Relaxed crystal structures

TaPd9In2 (P4/mmm), relaxed in r2SCAN:
{"group": "P4/mmm", "cell": {"a": 3.963, "c": 12.008}, "sites": [["Ta", "1a", 0, 0, 0], ["Pd", "1c", 0.5, 0.5, 0], ["Pd", "2e", 0, 0.5, 0.5], ["Pd", "2h", 0.5, 0.5, 0.3286], ["Pd", "4i", 0, 0.5, 0.1572], ["In", "2g", 0, 0, 0.3351]]}

La6Pd16In7 (Fm-3m), relaxed in r2SCAN:
{"group": "Fm-3m", "cell": {"a": 13.354}, "sites": [["La", "24e", 0.2201, 0, 0], ["Pd", "32f", 0.1683, 0.1683, 0.1683], ["Pd", "32f", 0.3771, 0.3771, 0.3771], ["In", "4b", 0.5, 0.5, 0.5], ["In", "24d", 0, 0.25, 0.25]]}

Y6Pd16In7 (Fm-3m), relaxed in r2SCAN:
{"group": "Fm-3m", "cell": {"a": 13.08}, "sites": [["Y", "24e", 0.2193, 0, 0], ["Pd", "32f", 0.1636, 0.1636, 0.1636], ["Pd", "32f", 0.3787, 0.3787, 0.3787], ["In", "4b", 0.5, 0.5, 0.5], ["In", "24d", 0, 0.25, 0.25]]}

Zr6Pd16In7 (Fm-3m), relaxed in r2SCAN:
{"group": "Fm-3m", "cell": {"a": 12.8}, "sites": [["Zr", "24e", 0.2047, 0, 0], ["Pd", "32f", 0.1554, 0.1554, 0.1554], ["Pd", "32f", 0.38, 0.38, 0.38], ["In", "4b", 0.5, 0.5, 0.5], ["In", "24d", 0, 0.25, 0.25]]}

Th6Pd16In7 (Fm-3m), relaxed in r2SCAN:
{"group": "Fm-3m", "cell": {"a": 13.268}, "sites": [["Th", "24e", 0.2158, 0, 0], ["Pd", "32f", 0.1631, 0.1631, 0.1631], ["Pd", "32f", 0.3788, 0.3788, 0.3788], ["In", "4b", 0.5, 0.5, 0.5], ["In", "24d", 0, 0.25, 0.25]]}

Lu6Pd16In7 (Fm-3m), relaxed in r2SCAN:
{"group": "Fm-3m", "cell": {"a": 12.974}, "sites": [["Lu", "24e", 0.2191, 0, 0], ["Pd", "32f", 0.1591, 0.1591, 0.1591], ["Pd", "32f", 0.379, 0.379, 0.379], ["In", "4b", 0.5, 0.5, 0.5], ["In", "24d", 0, 0.25, 0.25]]}

V3Pd25In4 (Fm-3m), relaxed in r2SCAN:
{"group": "Fm-3m", "cell": {"a": 15.779}, "sites": [["V", "24e", 0.1262, 0, 0], ["Pd", "32f", 0.1204, 0.1204, 0.1204], ["Pd", "96j", 0, 0.124, 0.2464], ["Pd", "48g", 0.125, 0.25, 0.25], ["Pd", "24e", 0.3741, 0, 0], ["In", "32f", 0.3745, 0.3745, 0.3745]]}

Mo3Pd25In4 (Fm-3m), relaxed in r2SCAN:
{"group": "Fm-3m", "cell": {"a": 15.828}, "sites": [["Mo", "24e", 0.1208, 0, 0], ["Pd", "32f", 0.1234, 0.1234, 0.1234], ["Pd", "96j", 0, 0.1245, 0.2471], ["Pd", "48g", 0.1252, 0.25, 0.25], ["Pd", "24e", 0.3743, 0, 0], ["In", "32f", 0.3745, 0.3745, 0.3745]]}

V3Pd22In7 (Fmmm), relaxed in r2SCAN:
{"group": "Fmmm", "cell": {"a": 15.77, "b": 15.995, "c": 16.04}, "sites": [["V", "8g", 0.0952, 0, 0], ["V", "8h", 0, 0.1221, 0], ["V", "8i", 0, 0, 0.1352], ["Pd", "8g", 0.3738, 0, 0], ["Pd", "8h", 0, 0.3757, 0], ["Pd", "16k", 0.25, 0.1246, 0.25], ["Pd", "16l", 0.1267, 0.25, 0.25], ["Pd", "16m", 0, 0.1228, 0.2473], ["Pd", "16n", 0.1225, 0, 0.247], ["Pd", "16o", 0.1206, 0.2476, 0], ["Pd", "16o", 0.243, 0.119, 0], ["Pd", "32p", 0.1175, 0.1197, 0.1217], ["Pd", "32p", 0.1267, 0.1249, 0.3757], ["In", "8i", 0, 0, 0.3756], ["In", "16j", 0.25, 0.25, 0.1223], ["In", "16m", 0, 0.245, 0.3705], ["In", "16n", 0.2499, 0, 0.3735]]}

V5Pd51In8 (I4mm), relaxed in r2SCAN:
{"group": "I4mm", "cell": {"a": 11.22, "c": 15.635}, "sites": [["V", "2a", 0, 0, 0.126], ["V", "8c", 0.1423, 0.1423, 0.0125], ["Pd", "2a", 0, 0, 0.9234], ["Pd", "2a", 0, 0, 0.3852], ["Pd", "2a", 0, 0, 0.6396], ["Pd", "8c", 0.2481, 0.2481, 0.1378], ["Pd", "8c", 0.2482, 0.2482, 0.8865], ["Pd", "4b", 0, 0.5, 0.1367], ["Pd", "4b", 0, 0.5, 0.8874], ["Pd", "8d", 0.2397, 0, 0.1287], ["Pd", "8d", 0.2439, 0, 0.8949], ["Pd", "8c", 0.375, 0.375, 0.0123], ["Pd", "16e", 0.3724, 0.1245, 0.0125], ["Pd", "8c", 0.1227, 0.1227, 0.2561], ["Pd", "8c", 0.1222, 0.1222, 0.7687], ["Pd", "16e", 0.3749, 0.1248, 0.2619], ["In", "8d", 0.2497, 0, 0.3851], ["In", "8d", 0.2491, 0, 0.6399]]}

V3Pd21In8 (Fm-3m), relaxed in r2SCAN:
{"group": "Fm-3m", "cell": {"a": 16.003}, "sites": [["V", "24e", 0.1186, 0, 0], ["In", "32f", 0.1293, 0.1293, 0.1293], ["Pd", "96j", 0, 0.1231, 0.2467], ["Pd", "48g", 0.1241, 0.25, 0.25], ["Pd", "24e", 0.3744, 0, 0], ["In", "32f", 0.3756, 0.3756, 0.3756]]}

V3Pd22In7 (Cmmm), relaxed in r2SCAN:
{"group": "Cmmm", "cell": {"a": 15.749, "b": 16.03, "c": 8.012}, "sites": [["V", "4g", 0.0942, 0, 0], ["V", "4i", 0, 0.1228, 0], ["V", "4k", 0, 0, 0.2704], ["Pd", "4g", 0.3729, 0, 0], ["Pd", "4i", 0, 0.3765, 0], ["Pd", "8p", 0.1209, 0.2475, 0], ["Pd", "8p", 0.2407, 0.1183, 0], ["Pd", "16r", 0.1147, 0.1199, 0.2445], ["Pd", "16r", 0.3714, 0.1249, 0.2471], ["Pd", "4h", 0.1199, 0, 0.5], ["Pd", "4j", 0, 0.1228, 0.5], ["Pd", "4h", 0.3728, 0, 0.5], ["Pd", "4j", 0, 0.3789, 0.5], ["Pd", "8q", 0.1263, 0.2501, 0.5], ["Pd", "8q", 0.2461, 0.125, 0.5], ["In", "4l", 0, 0.5, 0.2483], ["In", "8m", 0.25, 0.25, 0.2448], ["In", "8n", 0, 0.2577, 0.2586], ["In", "8o", 0.2486, 0, 0.2531]]}

Mo3Pd25In4 (Pm-3m), relaxed in r2SCAN:
{"group": "Pm-3m", "cell": {"a": 7.892}, "sites": [["Pd", "1a", 0, 0, 0], ["In", "1b", 0.5, 0.5, 0.5], ["Mo", "3c", 0, 0.5, 0.5], ["In", "3d", 0.5, 0, 0], ["Pd", "12i", 0, 0.2555, 0.2555], ["Pd", "12j", 0.5, 0.2517, 0.2517]]}

Mo3Pd25In4 (P4mm), relaxed in r2SCAN:
{"group": "P4mm", "cell": {"a": 3.968, "c": 31.331}, "sites": [["In", "1a", 0, 0, 0], ["Pd", "1b", 0.5, 0.5, 0.0014], ["In", "1b", 0.5, 0.5, 0.1278], ["Pd", "1a", 0, 0, 0.1281], ["In", "1a", 0, 0, 0.2552], ["Pd", "1b", 0.5, 0.5, 0.255], ["In", "1b", 0.5, 0.5, 0.3831], ["Pd", "1a", 0, 0, 0.3816], ["Mo", "1a", 0, 0, 0.5074], ["Pd", "1b", 0.5, 0.5, 0.5079], ["Mo", "1b", 0.5, 0.5, 0.632], ["Pd", "1a", 0, 0, 0.6307], ["Pd", "1a", 0, 0, 0.7531], ["Pd", "1b", 0.5, 0.5, 0.7533], ["Mo", "1b", 0.5, 0.5, 0.8751], ["Pd", "1a", 0, 0, 0.8757], ["Pd", "2c", 0.5, 0, 0.0645], ["Pd", "2c", 0.5, 0, 0.1915], ["Pd", "2c", 0.5, 0, 0.3185], ["Pd", "2c", 0.5, 0, 0.4482], ["Pd", "2c", 0.5, 0, 0.5693], ["Pd", "2c", 0.5, 0, 0.6897], ["Pd", "2c", 0.5, 0, 0.8167], ["Pd", "2c", 0.5, 0, 0.9351]]}
